Relaxed structures from a DFT study of Y in place of Al paired with O in place of N at the 180° domain wall on (10-10) in wurtzite AlN

They can include metastable forms and reference structures, such as a clean host or a free molecule. Learned potentials proposed many of the starting structures, and made any amorphous part.

The defect with the wall at one place (Al107N107OY, charge +1), relaxed in r2SCAN+rVV10:
216
Lattice="9.9454 0 0 0 9.3111 0 -0.0006 1.5534 24.2525" pbc="T T T"
N 2.707 2.242 0.946
N 7.678 2.242 0.949
N 2.707 8.45 0.946
N 7.678 8.449 0.949
Al 4.627 2.242 0.959
Al 9.597 2.241 0.964
N 2.708 5.346 0.952
Al 4.628 5.346 0.964
N 7.674 5.346 0.955
Al 9.593 5.346 0.977
Al 4.627 8.45 0.959
Al 9.597 8.45 0.964
N 0.238 0.69 1.82
Al 2.124 0.69 1.812
N 5.21 0.69 1.818
Al 7.096 0.69 1.813
N 0.238 3.791 1.823
Al 2.124 3.793 1.813
N 5.209 3.792 1.819
Al 7.095 3.792 1.815
N 0.238 6.9 1.823
Al 2.124 6.898 1.813
N 5.209 6.899 1.819
Al 7.095 6.899 1.815
N 2.718 0.691 3.604
Al 4.613 0.691 3.614
N 7.69 0.691 3.606
Al 9.585 0.691 3.615
N 2.717 3.793 3.606
Al 4.612 3.793 3.615
N 7.69 3.793 3.607
Al 9.585 3.792 3.617
N 2.717 6.898 3.606
Al 4.612 6.898 3.616
N 7.69 6.898 3.608
Al 9.585 6.899 3.617
N 0.231 2.241 4.499
Al 2.126 2.242 4.492
N 5.204 2.242 4.499
Al 7.098 2.242 4.493
N 0.231 5.345 4.496
Al 2.126 5.345 4.49
N 5.204 5.346 4.497
Al 7.099 5.346 4.492
N 0.231 8.451 4.497
Al 2.126 8.451 4.49
N 5.204 8.45 4.498
Al 7.098 8.45 4.492
N 2.725 2.242 6.285
Al 4.611 2.242 6.294
N 7.697 2.242 6.287
Al 9.583 2.242 6.293
N 2.725 5.345 6.283
Al 4.611 5.345 6.293
N 7.697 5.345 6.286
Al 9.583 5.345 6.29
N 2.726 8.451 6.283
Al 4.611 8.451 6.293
N 7.697 8.45 6.286
Al 9.583 8.451 6.29
Al 2.141 0.69 7.145
Al 7.112 0.691 7.148
Al 2.141 3.794 7.144
Al 7.112 3.794 7.147
N 0.224 6.898 7.143
Al 2.143 6.898 7.139
Al 7.111 6.898 7.144
N 0.222 0.69 7.151
N 5.193 0.691 7.157
N 0.222 3.795 7.151
N 5.193 3.794 7.156
N 5.192 6.898 7.153
Al 0.317 0.689 9.02
N 2.237 0.69 9.027
Al 5.291 0.691 9.028
N 7.208 0.691 9.03
Al 0.317 3.796 9.02
N 2.237 3.795 9.027
Al 5.29 3.794 9.027
N 7.208 3.794 9.029
Al 0.318 6.898 9.009
N 2.237 6.898 9.02
Al 5.29 6.898 9.023
N 7.206 6.898 9.025
Al 2.821 2.243 9.877
N 4.708 2.243 9.901
Al 7.793 2.243 9.88
N 9.678 2.243 9.885
Al 2.822 5.349 9.874
N 4.707 5.348 9.897
Al 7.792 5.349 9.877
N 9.678 5.353 9.88
Al 2.822 8.447 9.874
N 4.707 8.448 9.897
Al 7.792 8.447 9.877
N 9.678 8.443 9.88
Al 0.334 2.243 11.663
N 2.231 2.243 11.686
Al 5.309 2.243 11.684
N 7.204 2.243 11.692
Al 0.339 5.362 11.656
N 2.233 5.353 11.681
Al 5.308 5.351 11.679
N 7.2 5.35 11.684
Al 0.339 8.434 11.656
N 2.233 8.443 11.681
Al 5.308 8.445 11.679
N 7.2 8.446 11.684
N 9.69 3.816 12.526
N 9.69 9.98 12.526
Al 2.821 3.802 12.553
N 4.718 3.799 12.579
Al 7.796 3.802 12.558
Al 2.823 6.898 12.572
N 4.719 6.898 12.587
Al 7.792 6.898 12.57
N 9.693 6.898 12.58
Al 2.821 9.994 12.553
N 4.718 9.997 12.579
Al 7.796 9.995 12.557
Al 0.327 3.819 14.292
Al 0.327 9.978 14.292
N 2.231 3.795 14.368
Al 5.329 3.821 14.352
N 7.208 3.813 14.374
Al 0.342 6.898 14.364
N 2.236 6.898 14.377
Al 5.309 6.898 14.369
N 7.211 6.898 14.376
N 2.231 10.001 14.368
Al 5.329 9.976 14.352
N 7.208 9.984 14.374
N 9.627 2.243 15.037
Al 2.898 2.243 15.156
N 4.789 2.243 15.218
Al 7.781 2.243 15.193
Al 2.822 5.349 15.267
N 4.718 5.346 15.277
N 9.708 5.34 15.277
Al 7.808 5.354 15.264
Al 2.822 8.448 15.267
Al 7.808 8.442 15.264
N 4.718 8.451 15.277
N 9.708 8.457 15.277
Y 0.432 2.243 17.058
N 2.695 2.243 17.068
Al 4.771 2.243 17.069
O 7.462 2.243 17.066
N 2.235 5.345 17.07
Al 0.33 5.393 17.084
Al 5.329 5.368 17.058
N 7.209 5.351 17.054
Al 0.33 8.404 17.084
Al 5.329 8.429 17.058
N 7.209 8.446 17.054
N 2.235 8.453 17.07
N 4.789 3.841 18.001
Al 2.898 3.887 18.03
Al 7.782 3.852 18.009
Al 2.826 6.899 17.977
N 4.722 6.899 17.969
Al 7.805 6.899 17.975
N 9.694 6.899 17.988
Al 2.898 9.91 18.03
Al 7.782 9.945 18.009
N 4.789 9.956 18.001
N 9.63 3.974 18.089
N 9.63 9.823 18.089
Al 0.325 3.839 19.834
N 2.232 3.8 19.769
Al 5.327 3.798 19.805
N 7.208 3.787 19.78
Al 0.331 6.899 19.792
N 2.236 6.899 19.765
Al 5.309 6.899 19.774
N 7.209 6.899 19.761
Al 0.325 9.958 19.834
N 2.232 9.997 19.769
Al 5.327 9.999 19.805
N 7.208 10.01 19.78
Al 2.822 2.243 20.671
N 4.716 2.243 20.662
Al 7.81 2.243 20.679
N 9.705 2.243 20.667
Al 2.827 5.357 20.683
N 4.72 5.35 20.67
Al 7.802 5.355 20.679
N 9.691 5.372 20.715
Al 2.827 8.441 20.683
N 4.72 8.447 20.67
Al 7.802 8.443 20.68
N 9.691 8.426 20.715
Al 0.339 2.243 22.484
N 2.225 2.243 22.452
Al 5.309 2.243 22.476
N 7.198 2.243 22.455
N 2.225 5.349 22.461
Al 5.309 5.35 22.48
N 7.194 5.349 22.458
Al 0.338 5.356 22.505
Al 0.338 8.442 22.505
N 2.226 8.449 22.461
Al 5.309 8.448 22.48
N 7.194 8.449 22.458
Al 2.808 3.795 23.331
N 4.726 3.795 23.326
Al 7.779 3.796 23.332
N 9.699 3.794 23.334
Al 2.81 6.899 23.338
N 4.726 6.899 23.333
Al 7.779 6.899 23.338
Al 2.808 10.003 23.331
N 4.726 10.003 23.326
Al 7.779 10.002 23.332
N 9.699 10.004 23.334
N 9.698 6.899 23.357

The defect with the wall at one place (Al107N107OY, charge +1), relaxed in r2SCAN+rVV10:
216
Lattice="9.9454 0 0 0 9.3111 0 -0.0006 1.5534 24.2525" pbc="T T T"
N 2.735 2.241 0.93
Al 4.652 2.241 0.933
N 7.703 2.241 0.933
Al 9.623 2.241 0.917
N 2.733 5.345 0.936
Al 4.651 5.345 0.936
N 7.705 5.345 0.938
Al 9.624 5.343 0.929
N 2.732 8.449 0.935
Al 4.651 8.449 0.936
N 7.705 8.449 0.937
Al 9.625 8.45 0.928
N 0.262 0.697 1.789
Al 2.15 0.693 1.783
N 5.234 0.69 1.807
Al 7.119 0.691 1.787
N 0.262 3.786 1.789
Al 2.15 3.79 1.783
N 5.234 3.793 1.807
Al 7.119 3.792 1.787
N 0.263 6.897 1.793
Al 2.149 6.897 1.786
N 5.234 6.897 1.811
Al 7.121 6.897 1.789
N 2.741 0.695 3.587
Al 4.633 0.693 3.59
N 7.707 0.693 3.599
Al 9.602 0.706 3.564
N 2.741 3.788 3.587
Al 4.633 3.79 3.59
N 7.708 3.79 3.599
Al 9.602 3.777 3.564
N 2.736 6.897 3.596
Al 4.63 6.897 3.593
N 7.712 6.897 3.6
Al 9.609 6.897 3.572
N 0.247 5.321 4.433
N 0.247 8.473 4.433
N 0.248 2.241 4.488
Al 2.15 2.241 4.477
N 5.221 2.241 4.496
Al 7.117 2.241 4.484
Al 2.145 5.336 4.462
N 5.228 5.345 4.492
Al 7.121 5.343 4.472
N 5.228 8.449 4.492
Al 2.145 8.458 4.462
Al 7.121 8.451 4.472
Al 9.614 5.324 6.2
Al 9.614 8.471 6.2
N 2.725 2.242 6.282
Al 4.623 2.242 6.276
N 7.709 2.242 6.29
Al 9.606 2.242 6.274
N 2.74 5.32 6.263
Al 4.616 5.322 6.264
N 7.702 5.36 6.306
N 7.702 8.434 6.306
N 2.74 8.474 6.263
Al 4.616 8.473 6.264
N 0.325 6.897 6.918
Al 2.179 6.897 7.099
Al 7.008 6.897 7.098
N 0.233 0.679 7.187
Al 2.14 0.693 7.176
N 5.222 0.693 7.184
Al 7.113 0.694 7.174
N 0.233 3.804 7.187
Al 2.14 3.79 7.176
N 5.222 3.791 7.183
Al 7.113 3.789 7.174
N 5.152 6.897 7.183
N 2.739 0.71 8.965
Al 4.615 0.71 8.965
N 7.696 0.663 8.978
Al 9.609 0.733 8.992
N 2.739 3.774 8.965
Al 4.615 3.773 8.965
N 7.696 3.821 8.978
Al 9.609 3.75 8.992
N 2.62 6.897 8.973
Al 4.547 6.897 8.977
O 7.416 6.897 8.977
Y 9.644 6.897 8.964
N 0.236 2.242 9.891
Al 2.133 2.242 9.882
N 5.228 2.242 9.877
Al 7.118 2.242 9.883
Al 2.177 5.287 9.917
N 5.151 5.347 9.878
Al 7.006 5.28 9.918
N 5.151 8.448 9.878
Al 2.177 8.507 9.917
Al 7.006 8.514 9.918
N 0.32 5.146 10.008
N 0.32 8.649 10.008
N 7.7 5.356 11.645
N 7.7 8.44 11.645
N 2.727 2.242 11.671
Al 4.628 2.242 11.679
N 7.709 2.242 11.666
Al 9.612 2.242 11.698
N 2.739 5.342 11.703
Al 4.617 5.344 11.707
Al 9.614 5.301 11.738
N 2.739 8.453 11.703
Al 4.617 8.451 11.707
Al 9.614 8.494 11.738
N 0.244 3.77 12.625
Al 2.138 3.786 12.591
N 5.225 3.792 12.568
Al 7.115 3.787 12.576
N 0.235 6.898 12.57
Al 2.136 6.898 12.582
N 5.224 6.898 12.571
Al 7.112 6.898 12.576
N 0.244 10.025 12.625
Al 2.138 10.01 12.591
N 5.224 10.004 12.568
Al 7.115 10.008 12.576
N 2.746 3.79 14.37
Al 4.632 3.792 14.381
N 7.713 3.796 14.357
Al 9.601 3.785 14.412
N 2.74 6.898 14.364
Al 4.628 6.898 14.382
N 7.717 6.898 14.353
Al 9.604 6.898 14.389
N 2.746 10.005 14.37
Al 4.632 10.003 14.381
N 7.713 10 14.357
Al 9.601 10.01 14.412
Al 2.16 2.242 15.248
N 5.216 2.242 15.233
Al 7.131 2.242 15.235
N 0.24 5.348 15.241
Al 2.161 5.345 15.239
N 5.215 5.346 15.23
Al 7.131 5.347 15.234
N 0.24 8.448 15.241
N 5.215 8.449 15.23
Al 7.131 8.448 15.234
Al 2.161 8.451 15.239
N 0.239 2.242 15.265
Al 0.346 2.242 17.137
N 2.265 2.242 17.117
Al 5.314 2.242 17.118
N 7.235 2.242 17.104
Al 0.343 5.347 17.124
N 2.262 5.346 17.109
Al 5.314 5.346 17.116
N 7.234 5.347 17.102
Al 0.343 8.449 17.123
Al 5.314 8.45 17.116
N 7.234 8.449 17.102
N 2.262 8.45 17.108
Al 2.846 3.796 17.975
N 4.732 3.795 17.976
Al 7.816 3.795 17.97
N 9.702 3.797 17.983
Al 2.844 6.898 17.972
N 4.731 6.898 17.975
Al 7.816 6.898 17.97
N 9.702 6.898 17.98
Al 2.846 10 17.975
N 4.732 10.001 17.976
Al 7.816 10.001 17.97
N 9.702 9.999 17.983
Al 0.355 3.796 19.777
N 2.251 3.795 19.767
Al 5.328 3.795 19.774
N 7.223 3.795 19.764
Al 0.355 6.899 19.775
N 2.251 6.898 19.765
Al 5.328 6.898 19.773
N 7.223 6.898 19.763
Al 0.356 10 19.777
N 2.251 10.001 19.767
Al 5.328 10.001 19.774
N 7.223 10.001 19.764
Al 7.814 2.242 20.65
Al 7.814 5.347 20.65
Al 2.842 2.242 20.651
N 4.737 2.242 20.657
N 9.71 2.242 20.656
Al 2.842 5.347 20.652
N 4.737 5.347 20.657
N 9.709 5.348 20.657
Al 2.842 8.449 20.653
N 4.737 8.45 20.658
Al 7.814 8.45 20.651
N 9.709 8.449 20.659
N 2.244 2.242 22.445
N 7.215 2.241 22.443
N 2.244 5.347 22.445
N 7.215 5.348 22.444
N 2.244 8.45 22.447
N 7.216 8.45 22.445
Al 0.357 2.242 22.451
Al 5.33 2.242 22.453
Al 0.357 5.347 22.451
Al 5.33 5.347 22.453
Al 0.357 8.45 22.454
Al 5.33 8.45 22.454
Al 2.83 3.795 23.304
N 4.75 3.795 23.314
Al 7.796 3.795 23.302
N 9.715 3.795 23.304
Al 2.829 6.898 23.307
N 4.748 6.898 23.317
Al 7.799 6.898 23.306
N 9.718 6.898 23.312
Al 2.829 10.002 23.307
N 4.748 10.002 23.317
Al 7.799 10.002 23.306
N 9.718 10.002 23.311

The defect with the wall at one place (Al107N107OY, charge +1), relaxed in r2SCAN+rVV10:
216
Lattice="9.9454 0 0 0 9.3111 0 -0.0006 1.5534 24.2525" pbc="T T T"
N 2.716 2.241 0.936
Al 4.634 2.242 0.939
N 7.687 2.241 0.937
Al 9.606 2.241 0.936
N 2.716 5.347 0.937
Al 4.634 5.347 0.939
N 7.687 5.347 0.937
Al 9.606 5.347 0.936
N 2.716 8.45 0.939
Al 4.634 8.449 0.941
N 7.687 8.45 0.939
Al 9.606 8.449 0.94
N 0.246 0.691 1.803
Al 2.132 0.691 1.792
N 5.218 0.691 1.808
Al 7.104 0.69 1.794
N 0.246 3.794 1.795
Al 2.132 3.794 1.788
N 5.218 3.794 1.804
Al 7.103 3.794 1.79
N 0.246 6.897 1.803
Al 2.132 6.898 1.792
N 5.218 6.898 1.808
Al 7.104 6.898 1.794
N 2.726 0.691 3.595
Al 4.621 0.691 3.596
N 7.698 0.691 3.597
Al 9.594 0.692 3.589
N 2.727 3.794 3.588
Al 4.621 3.794 3.591
N 7.697 3.794 3.591
Al 9.591 3.794 3.578
N 2.726 6.897 3.595
Al 4.621 6.898 3.596
N 7.698 6.898 3.597
Al 9.594 6.897 3.59
N 0.239 2.25 4.47
Al 2.134 2.246 4.467
N 5.211 2.244 4.486
Al 7.105 2.244 4.471
N 0.239 5.339 4.47
Al 2.134 5.342 4.467
N 5.211 5.344 4.486
Al 7.105 5.344 4.471
N 0.238 8.45 4.476
Al 2.133 8.45 4.469
N 5.213 8.45 4.489
Al 7.108 8.45 4.475
Al 4.62 2.248 6.274
N 7.702 2.247 6.274
N 2.736 2.25 6.27
Al 9.588 2.257 6.251
N 2.736 5.339 6.27
Al 4.62 5.341 6.274
N 7.702 5.342 6.275
Al 9.588 5.332 6.252
N 2.737 8.45 6.274
Al 4.623 8.45 6.276
N 7.704 8.45 6.285
Al 9.592 8.45 6.263
N 0.241 0.71 7.088
Al 2.15 0.698 7.109
N 5.198 0.696 7.145
Al 7.117 0.697 7.128
N 0.225 3.794 7.147
Al 2.146 3.795 7.134
Al 7.116 3.795 7.138
N 0.241 6.879 7.088
Al 2.15 6.89 7.109
N 5.198 6.893 7.145
Al 7.117 6.892 7.128
N 5.198 3.794 7.155
Al 0.295 0.719 8.937
Al 0.295 6.87 8.937
N 2.224 0.693 9.014
Al 5.308 0.718 9.009
N 7.201 0.712 9.029
Al 0.321 3.795 9.018
N 2.236 3.795 9.025
Al 5.287 3.795 9.023
N 7.211 3.795 9.027
N 2.224 6.896 9.014
Al 5.308 6.871 9.009
N 7.201 6.878 9.029
N 9.605 8.45 9.638
Al 2.886 8.45 9.761
N 4.765 8.45 9.839
Al 7.774 8.45 9.804
Al 2.814 2.244 9.883
N 4.7 2.243 9.905
N 9.69 2.237 9.903
Al 7.8 2.252 9.886
Al 2.814 5.345 9.883
N 4.7 5.347 9.905
Al 7.8 5.337 9.886
N 9.69 5.352 9.903
N 2.227 2.242 11.693
N 7.202 2.246 11.681
Al 0.326 2.289 11.712
Al 5.324 2.263 11.687
Al 0.326 5.301 11.712
N 2.227 5.348 11.693
Al 5.324 5.326 11.687
N 7.202 5.343 11.681
Y 0.423 8.45 11.665
N 2.684 8.45 11.691
Al 4.74 8.45 11.694
O 7.471 8.45 11.686
Al 2.819 3.795 12.6
N 4.716 3.795 12.593
Al 7.796 3.795 12.6
N 9.687 3.795 12.611
Al 7.779 6.844 12.629
N 4.778 6.853 12.623
N 4.778 10.048 12.623
Al 7.779 10.057 12.629
N 9.629 0.866 12.709
N 9.629 6.724 12.709
Al 2.884 6.806 12.654
Al 2.884 10.095 12.654
Al 0.329 3.795 14.414
N 2.232 3.795 14.389
Al 5.306 3.795 14.396
N 7.205 3.795 14.385
N 2.228 6.893 14.395
Al 5.324 6.896 14.425
N 7.205 6.907 14.401
N 2.228 10.008 14.395
Al 5.324 10.005 14.425
N 7.205 9.994 14.401
Al 0.324 6.856 14.455
Al 0.324 10.045 14.455
N 4.718 2.246 15.292
Al 2.822 2.253 15.312
Al 7.796 2.25 15.306
N 9.688 2.267 15.337
Al 2.822 5.337 15.312
N 4.718 5.344 15.292
Al 7.796 5.34 15.307
N 9.688 5.323 15.337
Al 2.818 8.451 15.301
N 4.713 8.451 15.285
Al 7.804 8.451 15.307
N 9.701 8.451 15.291
N 2.232 2.245 17.09
Al 5.306 2.246 17.095
N 7.201 2.244 17.084
Al 0.334 2.252 17.119
Al 0.334 5.338 17.12
N 2.232 5.345 17.09
Al 5.305 5.345 17.095
N 7.201 5.346 17.084
Al 0.335 8.451 17.101
N 2.232 8.451 17.081
Al 5.306 8.451 17.092
N 7.205 8.451 17.081
Al 2.823 3.795 17.994
N 4.717 3.795 17.98
Al 7.791 3.795 17.99
N 9.687 3.795 18.003
Al 2.822 6.899 17.986
N 4.718 6.899 17.974
Al 7.793 6.898 17.985
N 9.69 6.9 17.983
Al 2.822 10.002 17.986
N 4.718 10.002 17.974
Al 7.793 10.003 17.985
N 9.69 10.001 17.982
Al 0.333 3.795 19.791
N 2.231 3.795 19.774
Al 5.305 3.795 19.778
N 7.201 3.795 19.772
Al 0.332 6.9 19.78
N 2.231 6.9 19.769
Al 5.305 6.899 19.774
N 7.203 6.899 19.768
Al 0.332 10.002 19.78
N 2.231 10.002 19.768
Al 5.305 10.003 19.774
N 7.203 10.003 19.767
Al 2.824 2.242 20.663
N 4.717 2.242 20.66
Al 7.796 2.243 20.662
N 9.69 2.241 20.666
Al 2.824 5.348 20.663
N 4.717 5.348 20.66
Al 7.796 5.348 20.662
N 9.69 5.35 20.666
Al 2.824 8.451 20.661
N 4.718 8.451 20.659
Al 7.796 8.451 20.66
N 9.689 8.451 20.663
N 2.225 2.243 22.45
N 7.196 2.243 22.449
N 7.197 5.348 22.449
N 2.225 8.451 22.448
N 7.197 8.452 22.448
Al 0.338 2.242 22.463
Al 5.311 2.243 22.46
Al 0.338 5.349 22.463
N 2.225 5.348 22.45
Al 5.311 5.348 22.46
Al 0.338 8.451 22.461
Al 5.311 8.451 22.459
Al 2.81 3.795 23.313
N 4.729 3.795 23.316
Al 7.781 3.795 23.313
N 9.7 3.795 23.316
Al 2.811 6.9 23.314
N 4.729 6.9 23.317
Al 7.781 6.9 23.313
N 9.7 6.901 23.316
Al 2.81 10.002 23.315
N 4.729 10.002 23.318
Al 7.782 10.003 23.314
N 9.7 10.002 23.319

The defect with the wall at one place (Al107N107OY, charge +1), relaxed in r2SCAN+rVV10:
216
Lattice="9.9454 0 0 0 9.3111 0 -0.0006 1.5534 24.2525" pbc="T T T"
N 2.719 2.241 0.935
Al 4.638 2.242 0.938
N 7.691 2.242 0.939
Al 9.609 2.241 0.936
N 2.719 5.347 0.936
Al 4.638 5.346 0.938
N 7.691 5.346 0.94
Al 9.609 5.347 0.937
N 2.719 8.449 0.937
Al 4.638 8.449 0.939
N 7.691 8.449 0.94
Al 9.609 8.449 0.94
N 0.252 0.69 1.802
Al 2.138 0.69 1.792
N 5.224 0.69 1.805
Al 7.11 0.69 1.796
N 0.252 3.794 1.796
Al 2.138 3.794 1.788
N 5.224 3.794 1.804
Al 7.109 3.794 1.794
N 0.252 6.897 1.803
Al 2.138 6.897 1.792
N 5.224 6.897 1.806
Al 7.11 6.897 1.796
N 2.735 0.691 3.592
Al 4.629 0.691 3.593
N 7.707 0.69 3.597
Al 9.602 0.692 3.589
N 2.737 3.794 3.586
Al 4.63 3.794 3.591
N 7.705 3.794 3.596
Al 9.599 3.794 3.579
N 2.735 6.897 3.592
Al 4.629 6.897 3.593
N 7.707 6.897 3.598
Al 9.602 6.896 3.589
N 0.25 2.249 4.471
Al 2.148 2.246 4.469
N 5.224 2.242 4.486
Al 7.119 2.242 4.48
N 0.25 5.339 4.472
Al 2.148 5.342 4.469
N 5.224 5.346 4.486
Al 7.119 5.346 4.48
N 0.252 8.45 4.475
Al 2.148 8.45 4.471
N 5.224 8.45 4.487
Al 7.122 8.45 4.481
Al 9.605 2.257 6.25
Al 9.605 5.331 6.25
N 2.744 2.25 6.267
Al 4.64 2.245 6.269
N 7.708 2.243 6.285
N 2.744 5.338 6.267
Al 4.639 5.343 6.269
N 7.708 5.345 6.285
N 2.739 8.45 6.275
Al 4.638 8.45 6.268
N 7.719 8.45 6.284
Al 9.617 8.45 6.257
N 0.253 0.713 7.125
Al 2.148 0.703 7.134
N 0.253 6.875 7.125
Al 2.148 6.886 7.134
N 5.237 0.687 7.169
Al 7.128 0.686 7.163
N 0.25 3.794 7.172
Al 2.146 3.794 7.154
N 5.222 3.794 7.177
Al 7.116 3.794 7.164
N 5.237 6.901 7.169
Al 7.128 6.902 7.163
N 2.777 0.716 8.93
Al 4.657 0.711 8.946
Al 9.61 0.709 8.899
N 2.777 6.873 8.93
Al 4.657 6.877 8.946
Al 9.61 6.88 8.9
N 7.714 0.677 8.99
N 2.732 3.794 8.963
Al 4.62 3.794 8.961
N 7.718 3.794 8.968
Al 9.604 3.794 8.963
N 7.714 6.912 8.99
N 0.336 8.45 9.609
Al 2.216 8.45 9.705
N 0.232 2.232 9.843
Al 2.155 2.241 9.821
N 5.208 2.248 9.835
Al 7.126 2.248 9.829
Al 2.155 5.348 9.821
N 5.208 5.34 9.835
Al 7.126 5.341 9.829
N 0.233 5.357 9.843
N 5.232 8.45 9.877
Al 7.12 8.45 9.868
N 2.612 8.45 11.62
Al 4.622 8.45 11.621
N 7.193 2.246 11.709
Al 0.314 2.3 11.73
N 2.234 2.252 11.709
Al 5.293 2.255 11.709
Al 0.314 5.29 11.73
N 2.234 5.337 11.709
Al 5.293 5.334 11.709
N 7.193 5.343 11.709
O 7.598 8.45 11.688
Y 0.275 8.45 11.753
Al 2.819 3.795 12.595
N 4.701 3.795 12.591
Al 7.79 3.795 12.593
N 9.669 3.795 12.611
Al 2.841 6.811 12.633
Al 7.773 6.819 12.645
N 4.729 6.875 12.602
N 4.729 10.025 12.602
Al 2.841 10.09 12.633
Al 7.773 10.081 12.645
N 9.607 0.921 12.748
N 9.607 6.668 12.748
Al 0.312 3.795 14.418
N 2.215 3.795 14.385
Al 5.296 3.795 14.396
N 7.193 3.795 14.384
N 2.21 6.897 14.389
Al 5.294 6.904 14.407
N 7.177 6.907 14.402
N 2.21 10.004 14.389
Al 5.294 9.997 14.407
N 7.177 9.993 14.402
Al 0.311 6.843 14.478
Al 0.311 10.058 14.478
N 4.702 2.243 15.283
Al 2.807 2.253 15.305
Al 7.777 2.251 15.309
Al 2.807 5.336 15.305
N 4.703 5.346 15.283
Al 7.777 5.338 15.309
Al 2.8 8.45 15.299
N 4.693 8.45 15.283
Al 7.779 8.45 15.305
N 9.681 8.45 15.287
N 9.67 2.274 15.352
N 9.67 5.316 15.352
N 2.221 2.244 17.086
Al 5.291 2.243 17.089
N 7.186 2.244 17.086
Al 0.322 2.255 17.128
Al 0.322 5.334 17.128
N 2.221 5.345 17.086
Al 5.291 5.346 17.089
N 7.186 5.346 17.086
Al 0.32 8.45 17.102
N 2.216 8.45 17.078
Al 5.292 8.45 17.088
N 7.191 8.45 17.082
Al 2.813 3.795 17.991
N 4.706 3.795 17.975
Al 7.779 3.795 17.991
N 9.675 3.795 18.012
Al 2.81 6.899 17.984
N 4.705 6.9 17.972
Al 7.78 6.897 17.986
N 9.678 6.9 17.984
Al 2.81 10.001 17.984
N 4.705 10.001 17.972
Al 7.78 10.003 17.986
N 9.678 10.001 17.984
Al 0.326 3.795 19.796
N 2.224 3.795 19.773
Al 5.297 3.795 19.775
N 7.193 3.795 19.773
Al 0.324 6.9 19.782
N 2.223 6.899 19.767
Al 5.297 6.899 19.772
N 7.195 6.899 19.769
Al 0.324 10.001 19.782
N 2.223 10.002 19.767
Al 5.297 10.002 19.772
N 7.195 10.002 19.768
Al 2.818 2.242 20.661
N 4.711 2.242 20.658
Al 7.789 2.242 20.663
N 9.683 2.24 20.668
Al 2.818 5.348 20.661
N 4.711 5.348 20.658
Al 7.789 5.347 20.663
N 9.684 5.35 20.668
Al 2.818 8.451 20.66
N 4.712 8.451 20.657
Al 7.789 8.451 20.661
N 9.683 8.451 20.664
N 2.223 2.242 22.449
N 2.223 5.348 22.45
N 2.223 8.451 22.448
N 7.195 8.451 22.449
Al 0.336 2.241 22.464
Al 5.309 2.243 22.458
N 7.194 2.243 22.451
Al 0.336 5.349 22.464
Al 5.308 5.347 22.458
N 7.194 5.347 22.451
Al 0.336 8.451 22.461
Al 5.309 8.451 22.457
Al 2.81 3.795 23.313
N 4.729 3.795 23.314
Al 7.78 3.795 23.315
N 9.7 3.795 23.316
Al 2.81 6.9 23.313
N 4.729 6.899 23.315
Al 7.78 6.899 23.315
N 9.699 6.9 23.317
Al 2.81 10.002 23.314
N 4.728 10.002 23.316
Al 7.781 10.002 23.316
N 9.7 10.001 23.319
